Relaxed crystal structures

Ni18MnO20 (I4/mmm), relaxed in r2SCAN+U:
{"group": "I4/mmm", "cell": {"a": 5.91, "c": 41.723}, "sites": [["Ni", "2a", 0, 0, 0], ["Ni", "2b", 0, 0, 0.5], ["Ni", "4c", 0, 0.5, 0], ["Ni", "4e", 0, 0, 0.0998], ["Ni", "4e", 0, 0, 0.3998], ["Ni", "8f", 0.25, 0.25, 0.25], ["Ni", "8g", 0, 0.5, 0.1004], ["Ni", "8g", 0, 0.5, 0.2002], ["Ni", "16m", 0.2436, 0.2436, 0.1508], ["Ni", "16m", 0.2498, 0.2498, 0.4498], ["Mn", "4e", 0, 0, 0.3001], ["O", "4d", 0, 0.5, 0.25], ["O", "4e", 0, 0, 0.05], ["O", "4e", 0, 0, 0.1477], ["O", "4e", 0, 0, 0.2547], ["O", "4e", 0, 0, 0.3471], ["O", "4e", 0, 0, 0.4498], ["O", "8g", 0, 0.5, 0.0502], ["O", "8g", 0, 0.5, 0.1506], ["O", "8h", 0.2502, 0.2502, 0], ["O", "16m", 0.2278, 0.2278, 0.2997], ["O", "16m", 0.2479, 0.2479, 0.3996]]}

NiAsO3 (P21/c), relaxed in r2SCAN+U:
{"group": "P2_1/c", "cell": {"a": 6.734, "b": 8.011, "c": 9.298, "beta": 106.42}, "sites": [["Ni", "4e", 0.7328, 0.0707, 0.7351], ["Ni", "4e", 0.7802, 0.4566, 0.7034], ["As", "4e", 0.9714, 0.7484, 0.9719], ["As", "4e", 0.5346, 0.7224, 0.0883], ["O", "4e", 0.7653, 0.8012, 1.0383], ["O", "4e", 0.1688, 0.7338, 0.1319], ["O", "4e", -0.0374, 0.9156, 0.859], ["O", "4e", 0.9839, 0.5825, 0.8651], ["O", "4e", 0.3672, 0.7538, 0.912], ["O", "4e", 0.5212, 0.9078, 0.1841]]}
